Relaxed structures from a DFT study of F on O's site in a stack of amorphous HfO2 between TiN(001) electrodes with 5.2 more O per nm²

They can include metastable forms and reference structures, such as a clean host or a free molecule. Learned potentials proposed many of the starting structures, and made any amorphous part.

A periodic cell (FHf53N65O117Ti65), relaxed in HSE06:
301
Lattice="10.79 0 0 0 10.79 0 0.7237 -0.3621 28.615" pbc="T T T"
Ti 1.737 1.534 0.013
Ti 3.452 3.958 0.022
Ti 0.951 5.577 0.014
Ti 5.175 6.508 0.012
Ti 10.091 3.134 0.081
N 9.675 5.213 0.124
N 7.205 6.881 0.149
Ti 2.468 8.139 0.093
N 2.109 10.205 0.078
Ti 4.34 10.644 0.056
N 6.339 0.266 0.231
N 3.885 1.914 0.167
N 1.366 3.538 0.226
N 5.54 4.414 0.214
N 2.994 6.072 0.154
N 0.53 7.692 0.209
N 4.758 8.582 0.201
N 8.856 9.369 0.152
N 10.456 1.093 0.267
N 7.975 2.734 0.254
N 8.419 0.662 2.235
N 1.776 1.483 2.206
Ti 3.943 1.908 2.245
N 5.94 2.322 2.206
N 10.08 3.155 2.22
N 3.445 3.985 2.184
Ti 5.513 4.349 2.242
N 7.607 4.82 2.206
N 0.952 5.636 2.205
N 5.11 6.491 2.207
N 9.247 7.298 2.194
Ti 0.47 7.758 2.243
N 2.598 8.154 2.18
Ti 4.727 8.593 2.241
N 6.783 8.971 2.209
Ti 2.1 10.211 2.233
N 4.267 10.629 2.187
Ti 6.406 0.313 2.262
Ti 10.421 1.019 2.263
Ti 7.935 2.749 2.264
Ti 1.417 3.538 2.288
Ti 9.693 5.269 2.278
Ti 2.988 6.068 2.255
Ti 7.236 6.867 2.263
Ti 8.882 9.36 2.251
N 0.102 9.804 2.259
N 6.346 0.252 4.349
N 10.499 1.081 4.348
Ti 1.75 1.524 4.331
N 3.855 1.914 4.335
N 8.011 2.735 4.348
Ti 10.091 3.12 4.334
Ti 3.442 4.005 4.313
N 5.529 4.401 4.334
Ti 7.608 4.815 4.341
N 9.663 5.23 4.333
Ti 0.941 5.608 4.318
N 3.035 6.056 4.322
Ti 5.129 6.518 4.334
N 7.187 6.899 4.313
N 0.538 7.724 4.341
Ti 2.67 8.126 4.325
N 4.686 8.561 4.32
Ti 6.716 8.968 4.346
N 8.836 9.393 4.35
N 2.201 10.217 4.316
Ti 4.249 10.6 4.306
Ti 8.452 0.671 4.398
Ti 5.946 2.311 4.363
N 1.37 3.578 4.354
Ti 9.222 7.329 4.367
Ti 0.138 9.85 4.403
Ti 10.497 1.109 6.432
Ti 3.886 1.9 6.448
Ti 7.978 2.757 6.423
Ti 1.414 3.571 6.417
Ti 5.489 4.317 6.407
Ti 9.723 5.246 6.409
Ti 2.985 6.043 6.389
N 5.109 6.471 6.435
Ti 7.224 6.865 6.374
Ti 0.537 7.728 6.444
Ti 4.689 8.621 6.385
Ti 8.829 9.38 6.441
Ti 2.214 10.243 6.411
N 4.274 10.633 6.444
Ti 6.321 0.305 6.455
N 8.426 0.678 6.521
N 1.787 1.51 6.486
N 5.933 2.323 6.502
N 10.094 3.164 6.452
N 3.447 3.981 6.47
N 7.598 4.812 6.466
N 0.964 5.643 6.468
N 9.26 7.319 6.492
N 2.627 8.148 6.462
N 6.762 8.977 6.468
N 10.92 9.817 6.513
N 3.022 6.031 8.438
N 7.201 6.884 8.421
N 6.329 0.284 8.521
N 10.533 1.117 8.51
N 3.846 1.929 8.479
N 7.992 2.737 8.496
N 1.397 3.592 8.538
N 5.554 4.369 8.491
N 9.659 5.257 8.451
Ti 5.155 6.453 8.509
N 0.577 7.754 8.496
N 4.674 8.561 8.524
N 2.212 10.233 8.499
Ti 7.625 4.831 8.639
Ti 9.195 7.301 8.616
Ti 2.695 8.101 8.596
N 8.812 9.408 8.6
Ti 0.222 9.87 8.577
Ti 8.46 0.734 8.658
Ti 0.963 5.609 8.727
Ti 6.668 8.939 8.7
Ti 1.762 1.563 8.776
Ti 5.942 2.308 8.782
Ti 3.448 4.003 8.822
Ti 10.073 3.166 8.851
Ti 4.225 -0.089 8.97
O 5.171 6.222 10.353
O 7.639 4.916 10.514
O 0.676 5.763 10.476
O 9.409 7.427 10.484
O 2.658 7.951 10.462
O 6.769 8.783 10.485
O 10.915 9.762 10.514
O 8.671 0.683 10.551
O 5.702 2.432 10.567
O 9.868 3.36 10.552
O 3.717 3.889 10.608
O 4.171 0.214 10.659
O 1.88 1.487 10.667
Hf 8.61 9.423 11.031
Hf 5.809 4.405 11.31
Hf 0.665 7.768 11.275
Hf 4.333 7.523 11.625
Hf 9.523 5.188 11.661
Hf 3.743 2.039 11.87
Hf 1.051 0.191 12.029
Hf 8.515 1.575 12.463
O 7.237 3.08 12.505
O 7.549 10.502 12.472
O 9.772 8.914 12.584
O 1.651 9.113 12.582
O 10.812 6.5 12.693
O 5.39 6.042 12.775
O 2.912 6.785 12.816
O 10.492 1.302 12.933
O 2.377 3.455 12.996
O 4.81 3.596 12.997
O 8.272 6.219 12.965
O 4.655 8.934 12.95
O 2.601 0.841 13.12
O 9.931 3.911 13.092
O 5.044 1.106 13.54
F 7.095 8.254 13.821
Hf 3.377 5.117 13.883
Hf 6.116 10.158 13.906
Hf 9.583 7.498 13.993
Hf 0.696 3.278 14.124
Hf 2.785 8.6 14.24
O 7.619 1.252 14.401
Hf 6.244 2.79 14.406
Hf 6.652 6.224 14.418
O 7.36 4.429 14.806
O 1.592 4.928 14.938
O 0.726 7.804 14.905
Hf 3.324 0.912 15.171
O 4.882 5.17 15.244
O 4.368 9.85 15.173
O 1.857 10.106 15.216
O 3.171 6.983 15.433
O 1.709 2.083 15.545
O 9.193 8.886 15.454
O 8.531 6.477 15.587
O 10.088 0.657 15.838
O 4.776 2.347 15.848
O 10.175 3.317 15.821
O 6.808 10.006 15.892
O 6.167 7.314 16.134
Hf 10.949 9.538 16.233
Hf 8.719 4.521 16.4
Hf 8.196 0.735 16.5
O 7.382 2.693 16.491
Hf 1.321 6.486 16.477
Hf 7.883 8.182 17.024
Hf 11.159 1.965 17.12
Hf 4.533 6.392 17.058
O 3.526 0.406 17.176
O 10.489 5.493 17.198
Hf 5.079 9.812 17.25
O 0.581 8.029 17.476
O 3.995 8.246 17.608
Hf 5.682 2.744 17.685
O 8.973 9.884 17.71
O 0.776 0.036 17.815
O 6.434 0.757 17.886
O 5.75 4.756 17.869
O 2.694 5.844 17.855
O 9.373 1.659 18.136
O 8.192 6.68 18.309
O 8.416 4.313 18.363
O 6.481 8.832 18.431
O 1.706 2.199 18.631
Hf 2.627 0.398 19.025
Hf 9.956 5.864 19.116
O 4.512 2.026 19.215
O 4.891 6.493 19.363
O 4.546 10.214 19.417
Hf 10.069 10.495 19.393
O 10.672 3.934 19.483
O 6.809 2.803 19.616
Hf 6.861 5.495 19.592
Hf 8.878 2.838 19.867
O 9.653 8.428 19.871
Hf 6.271 0.655 19.954
Hf 2.894 6.116 20
O 0.9 6.567 20.005
O 1.287 9.9 19.968
O 2.928 4.112 20.126
O 8.305 0.653 20.318
Hf 5.237 8.354 20.265
O 10.577 1.507 20.499
Hf 1.273 2.948 20.636
O 8.645 5.066 20.64
O 7.115 7.302 20.581
O 3.054 8.02 20.791
O 2.661 1.315 20.863
Hf 4.441 3.03 20.997
Hf 0.754 8.333 21.098
O 6.431 9.759 21.25
O 5.645 4.64 21.324
Hf 8.472 8.505 21.584
O 10.152 9.911 21.595
O 5.525 1.439 21.721
O 8.905 2.874 21.975
O 0.573 4.305 22.058
O 2.966 5.917 22.144
O 9.841 7.156 22.114
O 5.205 7.405 22.171
Hf 9.588 0.964 22.379
O 2.989 3.001 22.522
O 3.907 9.987 22.462
Hf 9.42 4.986 22.67
Hf 2.738 0.816 22.883
O 0.709 1.392 23.021
O 1.392 8.365 23.046
O 8.129 10.314 22.972
Hf 5.847 -0.116 23.141
Hf 3.465 7.858 23.092
Hf 5.848 5.6 23.167
O 7.707 5.953 23.197
Hf 2 4.734 23.468
O 4.266 1.199 24.182
O 10.867 5.756 24.207
O 6.412 3.775 24.299
O 6.855 1.136 24.431
O 9.291 3.883 24.442
O 3.922 4.491 24.424
O 6.527 9.243 24.486
O 1.899 0.002 24.615
O 9.454 1.173 24.562
O 2.4 6.597 24.634
O 4.962 6.787 24.598
O 9.642 8.842 24.647
O 3.962 9.04 24.745
Hf 11.21 7.725 24.794
O 1.207 3.365 24.866
Hf 4.882 2.835 25.149
Hf 11.406 1.475 25.244
Hf 8.282 10.178 25.15
Hf 7.932 2.63 25.289
Hf 10.502 4.618 25.975
Hf 5.557 8.272 25.97
Hf 3.661 5.775 26.093
Hf 2.932 9.922 26.166
O 1.202 8.849 26.406
O 6.239 2.517 26.615
O 10.181 6.665 26.617
O 10.223 -0.194 26.802
O 2.253 1.044 26.806
O 8.082 0.991 26.784
O 10.653 2.683 26.84
O 4.042 3.795 26.803
O 8.499 4.216 26.775
O 1.692 5.238 26.8
O 5.668 6.267 26.844
O 7.484 8.815 26.759
O 4.923 10.138 26.831
O 3.572 7.787 26.868
Ti 11.302 9.6 28.07
Ti 9.107 0.414 28.279
Ti 6.725 1.901 28.276
Ti 10 6.865 28.409
Ti 8.296 4.431 28.553
Ti 7.527 8.622 28.574

A periodic cell (FHf53N65O117Ti65), relaxed in HSE06:
301
Lattice="10.79 0 0 0 10.79 0 0.7237 -0.3621 28.615" pbc="T T T"
Ti 1.728 1.534 0.015
Ti 3.446 3.954 0.027
Ti 0.946 5.573 0.015
Ti 5.167 6.504 0.014
Ti 10.086 3.128 0.083
N 9.669 5.214 0.122
N 2.988 6.073 0.149
Ti 2.458 8.139 0.092
N 8.848 9.366 0.147
N 2.098 10.204 0.069
Ti 4.338 10.648 0.058
N 6.331 0.265 0.229
N 3.88 1.913 0.165
N 1.358 3.538 0.223
N 5.535 4.412 0.214
N 7.199 6.879 0.151
N 0.521 7.692 0.206
N 4.753 8.582 0.198
N 10.447 1.092 0.259
N 7.97 2.733 0.251
N 8.41 0.66 2.221
N 1.77 1.482 2.201
Ti 3.936 1.9 2.246
N 5.932 2.32 2.2
N 10.073 3.156 2.217
N 3.437 3.984 2.184
Ti 5.507 4.344 2.246
N 7.6 4.817 2.206
N 0.945 5.634 2.203
N 5.103 6.49 2.206
N 9.238 7.297 2.197
Ti 0.465 7.753 2.243
N 2.59 8.154 2.175
Ti 4.714 8.595 2.238
N 6.774 8.969 2.208
Ti 8.875 9.361 2.245
N 0.093 9.802 2.247
Ti 2.092 10.205 2.229
N 4.259 10.627 2.184
Ti 6.397 0.315 2.26
Ti 10.414 1.023 2.264
Ti 7.928 2.746 2.26
Ti 1.406 3.542 2.288
Ti 9.686 5.265 2.276
Ti 2.978 6.075 2.254
Ti 7.226 6.865 2.263
Ti 1.738 1.52 4.324
N 3.848 1.912 4.333
Ti 10.081 3.108 4.332
N 1.359 3.574 4.35
Ti 3.433 3.995 4.311
N 5.521 4.398 4.333
Ti 7.599 4.824 4.34
N 9.653 5.228 4.335
Ti 0.928 5.604 4.318
N 3.025 6.052 4.316
Ti 5.123 6.508 4.336
N 7.175 6.897 4.311
N 0.527 7.725 4.339
Ti 2.656 8.129 4.321
N 4.676 8.559 4.316
Ti 6.708 8.959 4.345
N 8.824 9.394 4.338
N 2.19 10.217 4.314
Ti 4.241 10.607 4.299
N 6.338 0.248 4.351
Ti 8.443 0.661 4.371
N 10.486 1.078 4.351
Ti 5.943 2.312 4.362
N 8.003 2.731 4.351
Ti 9.209 7.333 4.376
Ti 0.124 9.855 4.385
Ti 10.468 1.092 6.433
Ti 3.884 1.886 6.441
Ti 7.973 2.734 6.444
Ti 1.403 3.56 6.406
Ti 5.492 4.303 6.404
Ti 9.708 5.231 6.415
Ti 2.967 6.046 6.381
N 5.099 6.466 6.428
Ti 7.211 6.87 6.373
Ti 0.528 7.743 6.435
Ti 4.669 8.631 6.383
Ti 8.818 9.4 6.434
Ti 2.197 10.243 6.415
N 4.267 10.631 6.439
Ti 6.328 0.298 6.46
N 8.411 0.671 6.499
N 1.777 1.505 6.48
N 5.928 2.311 6.507
N 10.084 3.157 6.457
N 3.439 3.973 6.465
N 7.593 4.809 6.47
N 0.948 5.642 6.465
N 9.248 7.323 6.491
N 2.612 8.149 6.457
N 6.745 8.971 6.484
N 10.906 9.819 6.505
N 9.644 5.252 8.447
N 2.996 6.034 8.411
N 7.184 6.884 8.438
N 6.322 0.254 8.548
N 10.514 1.098 8.514
N 3.84 1.92 8.474
N 7.986 2.744 8.49
N 1.386 3.586 8.52
N 5.559 4.359 8.492
Ti 5.142 6.437 8.471
N 0.558 7.767 8.515
N 4.651 8.556 8.494
N 8.798 9.391 8.524
N 2.211 10.237 8.474
Ti 7.641 4.84 8.641
Ti 9.172 7.377 8.567
Ti 2.69 8.114 8.569
Ti 10.98 9.878 8.63
Ti 0.961 5.607 8.674
Ti 6.646 8.915 8.728
Ti 8.426 0.644 8.804
Ti 1.763 1.551 8.782
Ti 5.948 2.317 8.786
Ti 10.078 3.144 8.822
Ti 3.417 3.98 8.797
Ti 4.22 -0.076 8.97
O 5.029 6.148 10.314
O 0.691 5.798 10.44
O 8.583 0.783 10.542
O 10 3.434 10.524
O 9.353 7.393 10.52
O 2.694 7.977 10.456
O 0.283 9.798 10.506
O 5.703 2.449 10.567
O 3.674 3.848 10.586
O 7.647 4.921 10.55
O 6.413 8.529 10.577
O 4.156 0.228 10.663
O 1.87 1.499 10.679
Hf 5.762 4.444 11.244
Hf 0.707 7.848 11.203
Hf 9.663 5.234 11.504
Hf 4.43 7.625 11.545
Hf 8.038 8.381 11.814
Hf 3.722 2.055 11.857
Hf 1.017 0.211 12.047
O 7.378 10.291 12.448
Hf 8.433 1.273 12.471
O 7.306 2.85 12.561
O 10.914 6.58 12.632
O 1.637 9.124 12.61
O 5.577 6.145 12.681
O 9.724 8.919 12.718
O 8.288 6.575 12.808
O 3.043 6.816 12.827
O 10.439 1.367 12.934
O 2.388 3.489 13.007
O 4.852 3.663 12.96
O 4.606 8.991 12.984
O 2.56 0.884 13.134
O 10.019 4.205 13.124
O 4.98 1.152 13.559
F 6.977 8.289 13.806
Hf 3.361 5.15 13.895
Hf 6.043 10.232 14.005
Hf 0.671 3.302 14.086
Hf 9.819 7.427 14.115
Hf 2.839 8.598 14.221
Hf 6.269 2.787 14.374
Hf 6.663 6.21 14.424
O 7.49 1.074 14.465
O 7.43 4.428 14.689
O 0.85 7.799 14.948
O 1.6 4.946 14.955
Hf 3.297 0.949 15.182
O 4.944 5.185 15.192
O 4.369 9.875 15.231
O 1.876 10.119 15.215
O 3.226 6.966 15.449
O 8.587 6.428 15.502
O 9.265 8.838 15.496
O 1.705 2.12 15.561
O 10.084 0.65 15.848
O 10.176 3.309 15.795
O 4.782 2.365 15.855
O 6.823 9.926 15.975
O 6.227 7.272 16.143
Hf 11.004 9.559 16.265
O 7.39 2.711 16.436
Hf 8.735 4.508 16.374
Hf 8.193 0.72 16.529
Hf 1.39 6.472 16.535
Hf 11.161 1.981 17.127
Hf 4.577 6.394 17.064
Hf 7.894 8.208 17.055
O 3.522 0.426 17.195
O 10.513 5.502 17.186
Hf 5.078 9.83 17.294
O 0.646 8.037 17.494
O 4.024 8.237 17.614
Hf 5.692 2.752 17.677
O 8.982 9.893 17.736
O 0.78 0.053 17.831
O 6.451 0.778 17.892
O 5.777 4.762 17.855
O 2.752 5.811 17.873
O 9.369 1.675 18.131
O 8.44 4.314 18.343
O 8.205 6.678 18.299
O 6.494 8.837 18.459
O 1.708 2.211 18.639
Hf 2.631 0.416 19.04
Hf 9.97 5.859 19.113
O 4.53 2.045 19.218
O 4.918 6.494 19.371
O 4.557 10.227 19.426
Hf 10.078 10.499 19.418
O 10.687 3.937 19.482
O 6.827 2.827 19.615
Hf 6.875 5.49 19.598
Hf 8.89 2.848 19.868
O 9.667 8.426 19.876
Hf 6.282 0.673 19.971
Hf 2.921 6.115 20.023
O 0.924 6.564 19.993
O 1.297 9.906 19.978
O 2.934 4.111 20.135
O 8.313 0.668 20.323
Hf 5.256 8.358 20.286
O 10.586 1.511 20.5
O 8.659 5.064 20.634
O 7.134 7.3 20.588
Hf 1.281 2.952 20.655
O 3.069 8.024 20.793
O 2.677 1.327 20.871
Hf 4.445 3.038 21.01
Hf 0.769 8.327 21.098
O 5.652 4.646 21.331
O 6.443 9.77 21.255
Hf 8.489 8.497 21.602
O 10.156 9.913 21.597
O 5.539 1.451 21.726
O 8.919 2.882 21.977
O 0.582 4.315 22.061
O 2.98 5.917 22.149
O 9.865 7.152 22.11
O 5.218 7.411 22.177
Hf 9.593 0.97 22.389
O 2.99 3.006 22.528
O 3.918 9.992 22.462
Hf 9.43 4.984 22.678
Hf 2.745 0.815 22.893
O 0.716 1.399 23.015
O 1.403 8.364 23.044
O 8.137 10.316 22.978
Hf 3.474 7.862 23.104
Hf 5.857 -0.113 23.153
Hf 5.86 5.601 23.18
O 7.72 5.965 23.192
Hf 2.005 4.739 23.481
O 4.273 1.204 24.184
O 10.872 5.755 24.21
O 6.419 3.786 24.306
O 6.862 1.147 24.428
O 9.295 3.884 24.444
O 3.928 4.496 24.427
O 6.53 9.25 24.493
O 1.9 0.003 24.614
O 9.463 1.174 24.562
O 2.404 6.599 24.636
O 4.965 6.792 24.598
O 9.642 8.836 24.636
O 3.964 9.046 24.748
Hf 11.214 7.726 24.799
O 1.213 3.367 24.866
Hf 4.888 2.841 25.156
Hf 8.292 10.177 25.159
Hf 11.412 1.479 25.251
Hf 7.939 2.63 25.301
Hf 10.502 4.621 25.983
Hf 5.558 8.276 25.979
Hf 3.662 5.776 26.102
Hf 2.931 9.924 26.172
O 1.201 8.847 26.404
O 6.244 2.519 26.618
O 10.179 6.669 26.613
O 10.216 -0.202 26.797
O 2.248 1.046 26.803
O 8.083 0.984 26.778
O 10.647 2.684 26.836
O 4.041 3.794 26.804
O 8.498 4.223 26.775
O 1.69 5.239 26.798
O 5.666 6.266 26.844
O 7.485 8.812 26.759
O 4.921 10.141 26.831
O 3.57 7.788 26.867
Ti 11.299 9.599 28.073
Ti 9.101 0.41 28.278
Ti 6.715 1.907 28.287
Ti 9.995 6.867 28.406
Ti 8.289 4.432 28.555
Ti 7.522 8.618 28.578

A periodic cell (Hf53N65O118Ti65), relaxed in HSE06:
301
Lattice="10.79 0 0 0 10.79 0 0.7237 -0.3621 28.615" pbc="T T T"
Ti 1.738 1.532 0.002
Ti 3.457 3.963 0.01
Ti 0.953 5.585 0.004
Ti 5.169 6.506 0.004
Ti 4.337 10.649 0.047
Ti 10.087 3.143 0.073
N 9.675 5.214 0.123
N 7.202 6.887 0.145
Ti 2.464 8.144 0.087
N 8.853 9.377 0.139
N 2.112 10.212 0.077
N 6.338 0.267 0.225
N 3.885 1.916 0.161
N 7.977 2.738 0.249
N 1.365 3.539 0.224
N 5.538 4.416 0.205
N 2.995 6.074 0.153
N 0.529 7.693 0.2
N 4.763 8.587 0.2
N 10.457 1.101 0.263
N 8.42 0.667 2.231
N 1.778 1.485 2.204
Ti 3.942 1.917 2.245
N 5.942 2.326 2.204
N 10.082 3.16 2.219
N 3.446 3.988 2.18
Ti 5.51 4.353 2.244
N 7.607 4.824 2.203
N 0.953 5.64 2.204
N 5.109 6.493 2.205
N 9.248 7.302 2.184
Ti 0.466 7.764 2.243
N 2.599 8.157 2.178
Ti 4.735 8.594 2.239
N 6.785 8.974 2.204
Ti 8.88 9.36 2.246
Ti 2.106 10.221 2.234
N 4.268 10.632 2.185
Ti 6.404 0.315 2.256
Ti 10.424 1.018 2.258
Ti 7.936 2.754 2.263
Ti 1.419 3.535 2.285
Ti 9.695 5.279 2.276
Ti 2.989 6.063 2.255
Ti 7.241 6.873 2.257
N 0.104 9.808 2.253
N 6.349 0.256 4.346
N 10.503 1.085 4.346
Ti 1.751 1.525 4.327
N 3.857 1.916 4.334
N 8.012 2.739 4.344
Ti 10.088 3.127 4.332
Ti 3.447 4.013 4.309
N 5.53 4.405 4.333
Ti 7.609 4.81 4.338
N 9.666 5.233 4.331
Ti 0.945 5.614 4.315
N 3.037 6.06 4.325
Ti 5.124 6.527 4.33
N 7.188 6.904 4.313
N 0.541 7.726 4.336
Ti 2.672 8.126 4.322
N 4.688 8.564 4.32
Ti 6.715 8.978 4.34
N 8.839 9.398 4.346
N 2.202 10.219 4.316
Ti 4.25 10.597 4.305
Ti 8.456 0.684 4.387
Ti 5.954 2.31 4.359
N 1.373 3.581 4.355
Ti 9.229 7.328 4.355
Ti 0.144 9.849 4.395
Ti 6.325 0.305 6.449
Ti 10.507 1.106 6.433
Ti 3.885 1.91 6.45
Ti 7.984 2.761 6.417
N 10.098 3.167 6.448
Ti 1.422 3.567 6.423
Ti 5.485 4.327 6.407
Ti 9.73 5.256 6.406
Ti 2.987 6.038 6.395
N 5.111 6.476 6.437
Ti 7.231 6.876 6.377
Ti 0.528 7.735 6.438
Ti 4.696 8.617 6.386
Ti 8.833 9.38 6.435
Ti 2.219 10.25 6.411
N 4.279 10.635 6.444
N 8.431 0.682 6.512
N 1.791 1.511 6.482
N 5.937 2.328 6.497
N 3.449 3.985 6.467
N 7.602 4.817 6.46
N 0.968 5.645 6.465
N 9.262 7.322 6.488
N 2.628 8.148 6.462
N 6.765 8.981 6.462
N 10.923 9.819 6.509
N 9.666 5.256 8.45
N 3.031 6.031 8.444
N 7.205 6.896 8.415
N 6.34 0.287 8.512
N 10.546 1.117 8.502
N 3.849 1.933 8.48
N 7.998 2.741 8.486
N 1.402 3.589 8.547
N 5.555 4.378 8.485
Ti 5.154 6.465 8.529
N 0.566 7.749 8.478
N 4.678 8.561 8.521
N 2.215 10.229 8.497
Ti 7.63 4.828 8.63
Ti 9.209 7.307 8.646
Ti 2.682 8.105 8.615
N 8.82 9.419 8.584
Ti 0.22 9.859 8.59
Ti 8.464 0.741 8.674
Ti 6.686 8.957 8.711
Ti 1.777 1.559 8.799
Ti 5.946 2.309 8.784
Ti 0.957 5.616 8.756
Ti 10.075 3.169 8.853
Ti 3.463 4.009 8.858
Ti 4.239 -0.104 8.959
O 5.201 6.25 10.361
O 8.696 0.713 10.539
O 7.644 4.916 10.485
O 0.68 5.765 10.495
O 9.388 7.445 10.485
O 2.613 7.922 10.463
O 6.79 8.839 10.479
O 10.923 9.752 10.506
O 4.208 0.181 10.647
O 5.714 2.427 10.561
O 9.848 3.318 10.555
O 3.749 3.91 10.627
O 1.918 1.46 10.655
Hf 8.612 9.482 11.071
Hf 5.839 4.4 11.339
Hf 0.607 7.736 11.358
Hf 9.45 5.115 11.743
Hf 4.242 7.451 11.659
Hf 3.83 1.966 11.922
Hf 1.107 0.151 12.02
Hf 8.63 1.686 12.482
O 7.26 3.136 12.472
O 7.613 10.577 12.504
O 9.815 8.909 12.566
O 1.652 9.07 12.58
O 10.68 6.454 12.737
O 5.298 5.97 12.781
O 10.595 1.264 12.945
O 2.838 6.719 12.863
O 2.397 3.34 12.993
O 4.837 3.543 13.01
O 8.189 6.06 12.98
O 4.611 8.853 12.959
O 2.685 0.737 13.107
O 9.869 3.728 13.09
O 5.116 1.067 13.539
Hf 3.403 5.016 13.826
O 7.201 8.185 13.811
Hf 6.197 9.923 13.876
Hf 9.377 7.534 13.981
Hf 0.716 3.233 14.144
Hf 2.759 8.606 14.277
O 7.838 1.386 14.388
Hf 6.311 2.723 14.394
Hf 6.568 6.298 14.448
O 7.23 4.453 14.868
O 1.625 4.911 14.898
O 0.664 7.814 14.9
Hf 3.39 0.887 15.156
O 4.398 9.812 15.184
O 1.869 10.116 15.236
O 4.754 5.301 15.274
O 1.743 2.062 15.525
O 9.18 8.888 15.495
O 8.47 6.462 15.615
O 3.112 7.165 15.608
O 10.131 0.643 15.838
O 4.793 2.374 15.821
O 10.19 3.307 15.816
O 6.833 10.056 15.876
O 6.112 7.39 16.215
Hf 10.952 9.518 16.237
Hf 8.689 4.499 16.379
Hf 1.282 6.497 16.437
Hf 8.237 0.739 16.485
O 7.395 2.671 16.502
Hf 7.885 8.19 17.04
Hf 11.187 1.953 17.107
Hf 4.489 6.421 17.119
O 3.566 0.409 17.169
O 10.458 5.481 17.168
Hf 5.116 9.821 17.25
O 0.543 8.005 17.495
Hf 5.676 2.751 17.668
O 8.993 9.9 17.713
O 0.805 0.028 17.817
O 5.744 4.761 17.848
O 6.425 0.76 17.877
O 2.645 5.866 17.879
O 4.068 8.273 17.856
O 9.401 1.66 18.132
O 8.408 4.318 18.347
O 8.184 6.69 18.324
O 6.537 8.904 18.472
O 1.724 2.202 18.621
Hf 2.644 0.397 19.02
Hf 9.957 5.87 19.078
O 4.512 2.05 19.206
O 4.885 6.437 19.399
O 4.556 10.262 19.439
Hf 10.083 10.508 19.387
O 10.675 3.94 19.462
O 6.817 2.805 19.605
Hf 6.861 5.484 19.582
Hf 6.281 0.658 19.942
Hf 8.882 2.846 19.854
O 9.648 8.445 19.865
Hf 2.866 6.122 20.001
O 0.872 6.568 20.029
O 1.294 9.911 19.977
O 2.926 4.121 20.135
Hf 5.22 8.356 20.183
O 8.314 0.656 20.32
O 10.581 1.519 20.499
Hf 1.271 2.96 20.61
O 8.654 5.068 20.627
O 7.099 7.295 20.568
O 3.035 8.023 20.797
O 2.661 1.328 20.857
Hf 4.44 3.029 20.992
Hf 0.737 8.344 21.095
O 6.414 9.749 21.244
O 5.655 4.623 21.329
Hf 8.448 8.517 21.55
O 10.15 9.922 21.593
O 5.526 1.439 21.717
O 8.898 2.882 21.966
O 0.569 4.304 22.05
O 9.815 7.178 22.126
O 2.961 5.92 22.151
O 5.197 7.409 22.154
Hf 9.577 0.97 22.363
O 2.988 3.001 22.53
O 3.889 9.996 22.462
Hf 9.412 4.997 22.648
Hf 2.723 0.825 22.874
O 0.696 1.394 23.03
O 1.382 8.373 23.043
O 8.119 10.318 22.962
Hf 5.831 -0.122 23.114
Hf 5.841 5.621 23.136
Hf 3.46 7.864 23.064
O 7.701 5.948 23.193
Hf 1.993 4.731 23.456
O 4.25 1.196 24.183
O 10.859 5.761 24.198
O 6.399 3.774 24.292
O 6.84 1.134 24.423
O 9.28 3.89 24.433
O 3.906 4.492 24.426
O 6.52 9.242 24.476
O 1.887 0.003 24.615
O 9.438 1.18 24.556
O 2.39 6.603 24.634
O 4.957 6.785 24.596
O 9.64 8.857 24.661
O 3.959 9.039 24.737
Hf 11.205 7.731 24.767
O 1.192 3.37 24.868
Hf 4.869 2.836 25.132
Hf 8.266 10.185 25.126
Hf 11.39 1.473 25.23
Hf 7.914 2.636 25.263
Hf 10.494 4.617 25.956
Hf 5.553 8.272 25.952
Hf 3.654 5.78 26.075
Hf 2.931 9.925 26.149
O 1.198 8.853 26.402
O 6.228 2.514 26.607
O 10.177 6.661 26.617
O 10.231 -0.175 26.799
O 2.257 1.048 26.806
O 8.078 0.997 26.78
O 10.65 2.685 26.841
O 4.04 3.798 26.801
O 8.493 4.215 26.771
O 1.69 5.239 26.8
O 5.665 6.27 26.844
O 7.478 8.817 26.754
O 4.922 10.14 26.828
O 3.57 7.791 26.868
Ti 11.299 9.606 28.049
Ti 9.103 0.428 28.264
Ti 6.716 1.912 28.262
Ti 10.01 6.862 28.401
Ti 8.294 4.429 28.543
Ti 7.529 8.625 28.561
